Relaxed structures: Ia-3 Ho2O3(110) on R-3 ZnTiO3(10-14)

1 cell of Ho2O3(110) on 2 of ZnTiO3(10-14), with [1-11] along [3-2-1-1]; the film is strained by +0.3% and −3.4% in the plane and +1.7% along its normal. The learned potential PET-MAD placed the film on the substrate, for up to three pairs of terminations. DFT then relaxed up to 6 Å on each side of the interface, with the rest of the substrate held and the rest of the film rigid, and the same atoms of each slab alone.

The interface (40 Ho, 144 O, 28 Ti and 28 Zn atoms), relaxed in r2SCAN+rVV10:
240
Lattice="5.0694 7.4494 0 -5.0694 7.4494 0 0 0 50.4" pbc="T T F"
O -1.579 7.52 6.508
O 3.491 7.52 6.508
O 0.749 1.161 7.194
O -0.71 4.83 7.194
O 0.749 8.61 7.194
O -0.71 12.279 7.194
Ti -0.246 6.61 7.462
Ti -0.246 14.059 7.462
Zn -0.125 2.859 7.663
Zn -0.125 10.309 7.663
Ti -2.686 8.112 7.805
Ti 2.383 8.112 7.805
O -3.494 6.26 8.011
O 1.576 6.26 8.011
Zn -2.478 4.574 8.05
Zn 2.591 4.574 8.05
O -1.971 9.903 8.2
O 3.098 9.903 8.2
O -1.076 7.142 9
O 3.993 7.142 9
O 0.966 3.591 9.165
O 0.966 11.04 9.165
O -3.285 8.344 9.869
O 1.784 8.344 9.869
O -1.715 4.522 9.979
O -1.715 11.971 9.979
Ti -2.575 10.032 10.171
Ti 2.495 10.032 10.171
Zn -2.563 6.346 10.289
Zn 2.507 6.346 10.289
Zn -0.04 0.449 10.554
Zn -0.04 7.898 10.554
Ti -0.02 4.131 10.668
Ti -0.02 11.58 10.668
O -0.88 2.239 10.888
O -0.88 9.688 10.888
O 0.696 5.835 10.962
O 0.696 13.285 10.962
O 1.531 3.185 11.68
O 1.531 10.634 11.68
O -1.553 6.996 11.879
O 3.517 6.996 11.879
O -0.7 4.363 12.595
O -4.217 7.949 12.629
O 0.852 7.949 12.629
O -0.7 11.812 12.595
Ti 0 6.076 12.906
Ti 0 13.525 12.906
Zn 0 2.292 12.981
Zn 0 9.742 12.981
Zn -2.535 3.907 13.296
Zn 2.535 3.907 13.296
Ti -2.535 7.573 13.37
Ti 2.535 7.573 13.37
O -3.387 5.699 13.647
O 1.682 5.699 13.647
O -1.835 9.286 13.681
O 3.235 9.286 13.681
O -0.982 6.652 14.398
O 4.087 6.652 14.398
O 0.982 2.996 14.594
O 0.982 10.446 14.594
O -1.682 3.949 15.344
O -3.235 7.812 15.311
O 1.834 7.812 15.311
O -1.682 11.399 15.344
Ti -2.535 9.525 15.621
Ti 2.535 9.525 15.621
Zn -2.535 5.742 15.696
Zn 2.535 5.742 15.696
Zn 0 7.356 16.011
Zn 0 14.806 16.011
Ti 0 3.573 16.086
Ti 0 11.022 16.086
O -0.852 1.7 16.363
O 0.7 5.286 16.396
O -0.852 9.149 16.363
O 0.7 12.736 16.396
O 1.552 2.653 17.113
O 1.552 10.102 17.113
O -1.553 6.446 17.31
O 3.517 6.446 17.31
O -0.7 3.813 18.026
O -0.7 11.262 18.026
O -4.217 7.399 18.06
O 0.852 7.399 18.06
Ti 0 5.526 18.337
Ti 0 12.975 18.337
Zn 0 1.742 18.411
Zn 0 9.192 18.411
Zn -2.535 10.806 18.726
Zn 2.535 10.806 18.726
Ti -2.535 7.023 18.801
Ti 2.535 7.023 18.801
O -3.387 5.149 19.078
O 1.682 5.149 19.078
O -1.835 8.736 19.112
O 3.235 8.736 19.112
O -1.007 6.08 19.812
O 4.076 6.089 19.824
O 1.026 9.896 19.998
O 1.005 2.443 20.079
O -1.628 3.428 20.825
O -3.221 7.267 20.766
O 1.858 7.25 20.782
O -1.656 10.859 20.809
Ti -2.539 8.984 21.082
Ti 2.551 8.976 21.08
Zn -2.429 5.247 21.261
Zn 2.661 5.235 21.276
Zn 0.009 6.795 21.313
Zn 0.019 14.212 21.375
Ti 0.042 10.472 21.47
Ti 0.01 3.057 21.555
O -0.805 8.579 21.699
O 0.792 4.776 21.794
O 4.285 8.6 21.755
O 0.785 12.169 21.753
O 1.569 9.512 22.491
O -3.412 9.498 22.656
O -1.343 6.007 22.773
O 3.713 5.958 22.828
Zn 0.102 1.044 23.539
O -0.545 3.284 23.524
Zn 0.068 8.628 23.53
O -0.603 10.646 23.484
O -3.925 6.793 23.579
Ti 0.139 5.039 23.663
Ti 0.202 12.411 23.664
O 1.159 7.041 23.987
Zn -2.384 10.175 24.399
O 1.787 4.583 24.478
O 1.825 11.896 24.516
Ti 2.839 6.432 24.65
Ti -2.338 6.461 24.555
O -1.39 8.091 24.778
O 3.832 8.122 24.872
Zn 3.023 10.136 25.037
O -0.758 5.493 25.227
O -0.684 12.793 25.247
O -3.115 9.851 26.241
O -3.261 6.529 26.268
Ho 0.352 7.686 26.338
O 2.197 6.406 26.419
O 1.484 9.701 26.417
Ho 0.751 4.36 26.579
Ho 0.815 11.844 26.582
Ho 0.349 0.874 26.691
O -0.792 2.844 26.654
O -0.109 5.997 27.677
O -0.798 11.792 28.04
O -0.638 8.428 28.139
Ho -2.073 6.498 28.247
O 3.889 7.966 28.269
Ho -2.131 9.978 28.314
Ho 2.908 9.934 28.358
O 1.963 11.987 28.446
Ho 2.888 6.022 28.6
O -3.509 8.218 28.618
O 1.573 4.182 28.664
Ho 0.35 11.624 30.021
O -0.739 2.786 30.071
Ho 0.045 0.709 30.248
O -1.247 6.259 30.215
O 1.591 9.707 30.169
O 1.597 6.605 30.334
Ho 0.035 8.16 30.264
Ho 0.356 4.692 30.445
O -1.212 10.099 30.393
O -0.73 13.52 30.376
O -3.489 8.096 31.826
Ho 2.876 10.256 31.898
O 1.415 12.038 31.918
O 1.916 4.298 32.063
Ho -2.181 6.303 32.143
Ho 2.89 6.303 32.141
O 3.863 8.309 32.219
O -0.706 8.018 32.367
Ho -2.168 9.8 32.384
O -0.87 4.511 32.457
Ho -4.713 7.933 33.781
O 1.439 6.525 33.881
O 1.935 9.939 33.888
O -0.869 13.443 33.944
Ho 0.679 4.444 34.03
Ho 0.693 11.895 34.032
O -0.868 10.343 34.116
O 1.439 2.359 34.179
O -3.133 6.392 34.173
Ho 0.352 8.4 34.279
O -0.871 4.37 35.602
Ho 2.897 6.533 35.673
O 4.368 8.313 35.694
O -1.204 8.022 35.84
Ho -2.18 10.026 35.919
Ho 2.888 10.027 35.918
O 1.916 4.583 35.997
O 1.413 11.741 36.143
Ho -2.187 6.072 36.162
O 1.58 8.236 36.234
Ho 0.357 4.204 37.558
O 3.84 6.216 37.664
O -3.492 9.713 37.721
O -0.729 10.248 37.658
Ho 0.014 0.712 37.806
Ho 0.03 8.162 37.807
O -1.225 2.667 37.948
O -3.492 6.613 37.892
O -0.729 6.081 37.956
Ho 0.352 12.124 38.056
O 1.586 8.104 39.396
O 1.39 4.57 39.511
Ho -2.205 10.254 39.491
O 1.919 11.755 39.649
Ho -2.194 6.311 39.716
Ho 2.89 6.293 39.709
O -1.209 8.312 39.784
Ho 2.909 9.794 39.938
O 4.384 8.013 39.971
O -0.857 11.959 40.046
Ho 0.32 7.932 41.384
O -0.87 6.007 41.5
O -3.61 6.546 41.521
O -3.147 9.934 41.516
Ho 0.654 4.423 41.67
O 1.948 6.361 41.747
Ho 0.679 11.929 41.701
O -0.91 2.84 41.776
O 1.429 9.825 41.753
Ho 0.291 0.904 42.047
O -0.897 11.867 43.201
Ho -2.183 6.6 43.257
O -0.702 8.34 43.264
Ho 2.78 10.008 43.387
O 3.657 8.011 43.546
Ho -2.199 9.992 43.469
O -2.895 4.58 43.575
Ho 2.845 5.971 43.648
O 1.411 4.337 43.755
O -3.454 8.256 43.802

The strained slab of Ia-3 Ho2O3(110) alone (40 Ho and 60 O atoms), relaxed in r2SCAN+rVV10:
100
Lattice="5.0694 7.4494 0 -5.0694 7.4494 0 0 0 30.72" pbc="T T F"
O -3.85 6.493 6.738
Ho 0.47 7.819 6.723
O -3.079 10.006 6.682
O -0.782 6.042 6.767
Ho 0.739 4.413 6.917
O 1.329 9.821 6.922
O 1.955 6.39 6.994
Ho 0.709 11.89 6.962
Ho 0.438 1.033 7.13
O -0.743 2.904 7.082
Ho -2.173 6.514 8.348
O -0.842 11.826 8.362
O -0.66 8.275 8.473
O 3.895 8.013 8.635
Ho -2.132 10.021 8.65
Ho 2.89 9.974 8.608
O 1.9 12.007 8.731
O 1.464 4.284 8.946
Ho 2.918 6.084 8.945
O -3.472 8.279 8.975
O -0.739 2.794 10.424
O -1.25 6.199 10.405
Ho 0.371 11.628 10.359
O 1.574 9.706 10.501
Ho 0.037 0.728 10.579
Ho 0.02 8.146 10.589
O 1.584 6.606 10.659
O -1.207 10.112 10.715
O -0.703 13.524 10.735
Ho 0.345 4.667 10.819
O -3.481 8.086 12.142
Ho 2.885 10.246 12.214
O 1.423 12.029 12.234
O 1.924 4.289 12.379
Ho -2.172 6.293 12.459
Ho 2.898 6.294 12.457
O 3.871 8.3 12.535
O -0.698 8.009 12.683
Ho -2.16 9.79 12.7
O -0.862 4.502 12.773
Ho -4.704 7.923 14.097
O 1.447 6.515 14.197
O 1.944 9.929 14.205
Ho 0.688 4.434 14.346
Ho 0.702 11.885 14.348
O -0.86 13.433 14.26
O -0.859 10.334 14.432
O 1.448 2.349 14.495
O -3.124 6.382 14.489
Ho 0.36 8.391 14.595
O -0.862 4.36 15.918
Ho 2.905 6.524 15.99
O 4.376 8.303 16.01
O -1.196 8.012 16.156
Ho -2.171 10.017 16.235
Ho 2.897 10.018 16.235
O 1.925 4.574 16.314
Ho -2.179 6.062 16.478
O 1.589 8.227 16.55
O 1.421 11.732 16.459
Ho 0.366 4.194 17.874
O 3.849 6.207 17.981
O -3.484 9.703 18.037
O -0.721 10.238 17.974
Ho 0.022 0.702 18.122
Ho 0.038 8.152 18.123
O -3.483 6.604 18.208
O -1.216 2.657 18.264
O -0.721 6.072 18.272
Ho 0.361 12.115 18.372
O 1.595 8.094 19.712
O 1.399 4.561 19.827
Ho -2.196 10.245 19.807
Ho -2.185 6.301 20.032
Ho 2.898 6.284 20.025
O 1.928 11.745 19.965
O -1.201 8.302 20.1
O 4.393 8.003 20.288
Ho 2.918 9.785 20.254
O -0.848 11.949 20.362
Ho 0.329 7.922 21.7
O -0.861 5.997 21.816
O -3.601 6.537 21.837
O -3.138 9.925 21.832
Ho 0.663 4.414 21.987
Ho 0.688 11.919 22.017
O -0.902 2.83 22.092
O 1.957 6.352 22.064
O 1.438 9.815 22.069
Ho 0.3 0.894 22.363
O -0.888 11.858 23.517
Ho -2.174 6.59 23.573
O -0.693 8.33 23.58
Ho 2.788 9.999 23.704
Ho -2.19 9.982 23.785
O -2.886 4.57 23.892
O 3.666 8.002 23.862
Ho 2.853 5.961 23.964
O 1.419 4.328 24.072
O -3.445 8.246 24.118

The interface (40 Ho, 144 O, 28 Ti and 28 Zn atoms), relaxed in r2SCAN+rVV10:
240
Lattice="5.0694 7.4494 0 -5.0694 7.4494 0 0 0 51.2" pbc="T T F"
O -1.579 7.52 6.898
O 3.491 7.52 6.898
O 0.749 1.161 7.583
O -0.71 4.83 7.584
O 0.749 8.61 7.583
O -0.71 12.279 7.584
Ti -0.246 6.61 7.852
Ti -0.246 14.059 7.852
Zn -0.125 2.859 8.053
Zn -0.125 10.309 8.053
Ti -2.686 8.112 8.195
Ti 2.383 8.112 8.195
Zn -2.478 4.574 8.44
Zn 2.591 4.574 8.44
O -3.494 6.26 8.402
O 1.576 6.26 8.402
O -1.971 9.903 8.591
O 3.098 9.903 8.591
O -1.076 7.142 9.39
O 3.993 7.142 9.39
O 0.966 3.591 9.555
O 0.966 11.04 9.555
O -3.285 8.344 10.259
O 1.784 8.344 10.259
O -1.715 4.522 10.369
O -1.715 11.971 10.369
Ti -2.575 10.032 10.561
Ti 2.495 10.032 10.561
Zn -2.563 6.346 10.679
Zn 2.507 6.346 10.679
Zn -0.04 0.449 10.944
Zn -0.04 7.898 10.944
Ti -0.02 4.131 11.058
Ti -0.02 11.58 11.058
O -0.88 2.239 11.278
O -0.88 9.688 11.278
O 0.696 5.835 11.352
O 0.696 13.285 11.352
O 1.531 3.185 12.07
O 1.531 10.634 12.07
O -1.553 6.996 12.269
O 3.517 6.996 12.269
O -0.7 4.363 12.985
O -4.217 7.949 13.019
O 0.852 7.949 13.019
O -0.7 11.812 12.985
Ti 0 6.076 13.296
Ti 0 13.525 13.296
Zn 0 2.292 13.371
Zn 0 9.742 13.371
Zn -2.535 3.907 13.686
Zn 2.535 3.907 13.686
Ti -2.535 7.573 13.76
Ti 2.535 7.573 13.76
O -3.387 5.699 14.038
O 1.682 5.699 14.038
O -1.835 9.286 14.071
O 3.235 9.286 14.071
O -0.982 6.652 14.788
O 4.087 6.652 14.788
O 0.982 2.996 14.984
O 0.982 10.446 14.984
O -1.682 3.949 15.734
O -3.235 7.812 15.701
O 1.834 7.812 15.701
O -1.682 11.399 15.734
Ti -2.535 9.525 16.012
Ti 2.535 9.525 16.012
Zn -2.535 5.742 16.086
Zn 2.535 5.742 16.086
Zn 0 7.356 16.401
Zn 0 14.806 16.401
Ti 0 3.573 16.476
Ti 0 11.022 16.476
O -0.852 1.7 16.753
O 0.7 5.286 16.787
O -0.852 9.149 16.753
O 0.7 12.736 16.787
O 1.552 2.653 17.503
O 1.552 10.102 17.503
O -1.553 6.446 17.7
O 3.517 6.446 17.7
O -0.7 3.813 18.416
O -4.217 7.399 18.45
O 0.852 7.399 18.45
O -0.7 11.262 18.416
Ti 0 5.526 18.727
Ti 0 12.975 18.727
Zn 0 1.742 18.801
Zn 0 9.192 18.801
Zn -2.535 10.806 19.116
Zn 2.535 10.806 19.116
Ti -2.535 7.023 19.191
Ti 2.535 7.023 19.191
O -3.387 5.149 19.468
O 1.682 5.149 19.468
O -1.835 8.736 19.502
O 3.235 8.736 19.502
O -1.01 6.083 20.192
O 4.074 6.089 20.213
O 1.025 2.434 20.449
O 1.019 9.896 20.416
O -1.636 3.428 21.196
O -3.23 7.263 21.163
O 1.85 7.265 21.171
O -1.654 10.878 21.183
Ti -2.563 8.98 21.477
Ti 2.561 8.976 21.456
Zn 2.649 5.24 21.663
Zn -2.439 5.257 21.66
Zn -0.006 6.816 21.687
Zn 0.01 14.192 21.778
Ti 0.022 3.084 21.924
Ti 0.011 10.498 21.873
O -0.796 8.607 22.076
O 4.278 8.588 22.126
O 0.792 4.784 22.153
O 0.786 12.177 22.193
O -3.433 9.486 23.037
O 1.626 9.527 22.954
O -1.342 6.056 23.123
O 3.682 5.952 23.222
O -0.551 3.293 23.799
O -0.671 10.639 23.843
Zn -0.091 8.617 23.935
Zn 0.1 1.004 23.952
Ti 0.087 5.12 24.033
O -3.955 6.75 24.071
Ti 0.142 12.415 24.124
O 1.027 7.083 24.424
Zn 2.802 10.134 24.545
O 1.718 4.673 24.852
Zn -2.384 10.3 24.854
Ti 2.766 6.476 25.019
O 1.664 11.682 25.01
Ti -2.369 6.497 25.124
O 3.594 8.277 25.094
O -1.497 8.082 25.217
O -0.936 5.296 25.542
O -0.738 12.857 25.667
O -3.151 10.077 26.623
O 2.189 6.444 26.774
O -3.282 6.54 26.774
Ho 0.478 7.915 26.859
Ho 0.572 4.457 27.04
Ho 0.725 11.884 27.121
O -0.185 9.952 27.18
Ho 0.551 1.021 27.268
O -0.733 2.793 27.383
O -0.382 6.347 27.867
Ho -1.878 10.309 28.564
O 1.593 8.32 28.762
O 2.116 11.775 28.804
O -0.658 12.275 28.798
Ho 2.808 6.372 28.919
O 1.631 4.401 29.001
Ho -2.203 6.391 28.954
O 4.386 7.896 29.005
O -3.061 8.457 28.968
Ho 3.163 9.848 29.158
O -0.888 9.941 30.541
O -0.719 6.442 30.575
Ho 0.601 11.725 30.566
O -0.359 2.789 30.727
Ho -4.452 8.245 30.804
Ho 0.604 8.232 30.782
O -3.491 6.241 30.88
Ho 0.623 4.737 31.026
O 2.087 6.512 31.012
O 1.909 10.027 31.12
Ho -1.926 6.61 32.435
O 4.23 8.015 32.536
O -0.34 12.047 32.542
O -3.146 8.55 32.598
Ho -1.599 2.651 32.684
Ho -1.583 10.102 32.684
O 1.923 4.2 32.769
O -0.84 4.732 32.833
O -0.344 8.147 32.825
Ho 3.148 6.139 32.933
O -2.983 6.225 34.349
Ho -4.445 8.007 34.329
O 1.92 10.167 34.257
O 1.585 6.515 34.494
Ho 0.611 4.51 34.572
Ho 0.612 11.96 34.574
O -0.362 2.504 34.65
Ho 0.599 8.463 34.815
O -0.863 10.245 34.798
O -0.699 13.751 34.888
Ho -1.925 2.881 36.212
O 2.062 4.289 36.312
O -3.504 8.324 36.319
O -0.7 4.82 36.375
Ho -2.262 6.368 36.463
Ho 2.821 6.37 36.461
O -0.701 7.92 36.547
O 2.061 8.455 36.61
O 1.564 11.871 36.604
Ho -1.921 9.862 36.71
O 4.371 6.444 38.033
O -0.867 2.501 38.125
Ho 0.604 4.28 38.104
Ho -4.457 8.236 38.349
Ho 0.611 8.237 38.349
O -0.365 10.241 38.271
O 1.584 6.23 38.428
O -2.981 6.522 38.574
Ho 0.619 12.191 38.593
O -3.149 10.027 38.665
Ho 3.158 6.605 40.022
O -0.339 4.605 40.123
O -0.854 8.021 40.104
Ho -1.575 2.645 40.248
O 1.924 8.549 40.167
Ho -1.616 10.114 40.268
O 1.926 11.656 40.347
O -0.301 0.696 40.435
O -0.827 12.18 40.41
Ho -1.936 6.135 40.486
O 2.07 6.239 41.932
Ho 0.605 8.036 41.92
O -3.165 10.201 41.895
O -3.463 6.504 42.141
Ho 0.577 4.515 42.216
O -0.39 9.96 42.229
Ho 0.612 11.93 42.255
O -0.935 2.772 42.4
Ho 0.59 0.999 42.533
O -0.716 6.324 42.495
Ho -1.998 10.415 43.779
O -0.813 12.289 43.82
Ho -2.251 6.385 43.943
O 1.518 8.322 43.914
O -2.907 4.327 43.999
Ho 2.766 6.36 44.001
O 1.498 4.494 44.205
O 4.282 8 44.158
O -2.789 8.427 44.18
Ho 3.014 9.769 44.193

The strained slab of Ia-3 Ho2O3(110) alone (40 Ho and 60 O atoms), relaxed in r2SCAN+rVV10:
100
Lattice="5.0694 7.4494 0 -5.0694 7.4494 0 0 0 30.72" pbc="T T F"
O 2.081 6.249 6.748
O -3.174 10.199 6.686
O -3.756 6.51 6.932
Ho 0.661 7.887 6.863
Ho 0.645 4.471 7.048
O -0.144 9.928 6.982
Ho 0.718 11.934 7.111
Ho 0.638 1.09 7.245
O -0.833 2.824 7.235
O -0.653 6.348 7.318
Ho -1.85 10.286 8.422
O 1.581 8.268 8.716
O 2.08 11.745 8.7
O -0.649 12.217 8.697
Ho 2.861 6.35 8.802
Ho -2.26 6.402 8.766
O -3.018 8.476 8.943
O 1.612 4.412 8.964
O 4.376 7.934 8.956
Ho 3.185 9.841 9.074
O -0.709 6.439 10.393
O -0.857 9.934 10.47
Ho 0.61 11.703 10.5
O -0.354 2.794 10.641
Ho -4.443 8.237 10.724
Ho 0.615 8.216 10.731
O -3.485 6.227 10.784
Ho 0.632 4.741 10.95
O 2.103 6.501 10.93
O 1.923 10.021 11.033
Ho -1.92 6.6 12.349
O 4.236 8.006 12.449
O -3.139 8.541 12.512
O -0.333 12.037 12.456
Ho -1.592 2.642 12.598
Ho -1.576 10.093 12.598
O 1.93 4.191 12.683
O -0.833 4.723 12.747
O -0.338 8.137 12.739
Ho 3.155 6.129 12.847
Ho -4.438 7.998 14.243
O 1.927 10.158 14.17
O -2.977 6.215 14.262
O 1.591 6.506 14.407
Ho 0.617 4.501 14.486
Ho 0.619 11.951 14.487
O -0.355 2.495 14.564
Ho 0.606 8.454 14.729
O -0.856 10.236 14.711
O -0.692 13.742 14.801
Ho -1.919 2.871 16.125
O 2.069 4.279 16.225
O -3.498 8.315 16.233
O -0.693 4.811 16.288
Ho -2.256 6.359 16.376
Ho 2.828 6.36 16.374
O -0.694 7.91 16.46
O 2.068 8.446 16.523
O 1.57 11.862 16.518
Ho -1.914 9.853 16.623
O 4.378 6.434 17.947
O -0.861 2.492 18.039
Ho 0.611 4.271 18.018
O -0.358 10.232 18.185
O 1.591 6.221 18.342
Ho -4.451 8.226 18.263
Ho 0.618 8.227 18.263
O -2.975 6.512 18.487
Ho 0.625 12.182 18.507
O -3.143 10.017 18.578
Ho 3.165 6.596 19.936
O -0.332 4.596 20.037
O -0.847 8.011 20.018
O 1.931 8.54 20.081
Ho -1.569 2.636 20.162
Ho -1.609 10.105 20.181
O -0.294 0.687 20.348
O 1.933 11.646 20.261
O -0.82 12.17 20.324
Ho -1.929 6.125 20.4
O 2.077 6.23 21.846
Ho 0.611 8.027 21.834
O -3.158 10.192 21.809
Ho 0.583 4.506 22.129
O -3.457 6.495 22.054
O -0.384 9.951 22.143
Ho 0.619 11.921 22.169
O -0.928 2.762 22.314
Ho 0.597 0.989 22.446
O -0.709 6.314 22.409
Ho -1.991 10.406 23.693
O -0.806 12.28 23.734
O 1.524 8.313 23.827
O -2.901 4.317 23.913
Ho -2.244 6.375 23.857
Ho 2.773 6.351 23.915
O 1.505 4.485 24.118
O 4.289 7.991 24.072
O -2.782 8.418 24.094
Ho 3.021 9.76 24.106
